Relaxed structures: RbAlHf2S5O

One point defect at a time was put into RbAlHf2S5O: S vacancy (next to 1 Al); Rb interstitial. The perfect cell has 30 atoms. Its lattice was held, and the atoms relaxed.

RbAlHf2S5O (Cm), relaxed in PBE (VASP):
{"group": "Cm", "cell": {"a": 10.24, "b": 9.159, "c": 4.952, "beta": 90.0}, "sites": [["Al", "2a", 0.0043, 0, 0.0004], ["Hf", "4b", 0.2566, 0.286, 0.9999], ["O", "2a", 0.3245, 0.5, 0.9999], ["Rb", "2a", 0.4521, 0, 0.5], ["S", "2a", 0.2267, 0, 0.9998], ["S", "4b", 0.0002, 0.2539, 0.0002], ["S", "4b", 0.2394, 0.2983, 0.4999]]}

A neutral S vacancy (next to 1 Al) in RbAlHf2S5O (Cm), 30-atom cell, relaxed in PBE (VASP):
29
Lattice="6.8588 0.3823 4.9522 0.3823 6.8588 4.9522 -7.2411 -7.2411 4.9522" pbc="T T T"
Al -7.02 -7.02 4.93
Hf -0.358 -3.154 4.94
Hf -3.154 -0.358 4.94
S 1.638 -1.647 4.994
Al 0.01 0.01 5.016
Hf 3.806 0.102 4.967
S -1.647 1.638 4.994
S 5.039 2.204 4.981
Hf 0.102 3.806 4.967
S 2.204 5.039 4.981
O -1.31 -1.31 5.069
S 1.613 1.613 5.06
Rb -3.958 -3.958 7.354
S -0.491 -3.429 7.446
S -3.429 -0.491 7.446
S 3.747 -0.216 7.428
S -0.216 3.747 7.428
S 6.775 3.936 7.416
S 3.936 6.775 7.416
Rb 3.302 3.302 7.517
S 1.586 -1.696 9.828
S -1.696 1.586 9.828
S 1.596 1.596 9.804
O 6.135 6.135 9.838
Hf -0.486 -3.192 9.9
O -1.348 -1.348 9.874
Hf -3.192 -0.486 9.9
Al -0.014 -0.014 9.853
Rb 3.287 3.287 12.356

A neutral Rb interstitial in RbAlHf2S5O (Cm), 30-atom cell, relaxed in PBE (VASP):
31
Lattice="6.8588 0.3823 4.9522 0.3823 6.8588 4.9522 -7.2411 -7.2411 4.9522" pbc="T T T"
Al -1.097 -1.099 2.102
Al -0.001 0 4.516
O -1.361 -1.361 4.914
Hf 3.781 0.217 4.886
S 1.617 1.617 4.894
Hf 0.218 3.781 4.886
S 1.651 -1.61 4.958
S -1.611 1.649 4.956
S 5.085 2.248 5.049
S -5.41 -5.412 5.096
Hf -0.308 -3.137 5.113
Hf -3.138 -0.309 5.112
S 2.248 5.083 5.052
Rb -3.853 -3.852 7.418
S 3.639 -0.113 7.447
S -0.115 3.638 7.448
S -0.514 -3.282 7.465
S -3.279 -0.514 7.466
Rb 3.381 3.379 7.538
Al -0.002 -0.003 9.583
S 1.644 -1.568 9.756
O -1.29 -1.289 9.845
S -1.566 1.645 9.756
S 1.65 1.649 9.789
Hf -0.338 -3.233 9.978
Hf -3.243 -0.328 9.978
O 5.844 5.844 10.203
S -0.504 -3.032 12.429
S -3.029 -0.503 12.429
Rb 3.331 3.329 12.37
Rb 0.225 0.224 12.799
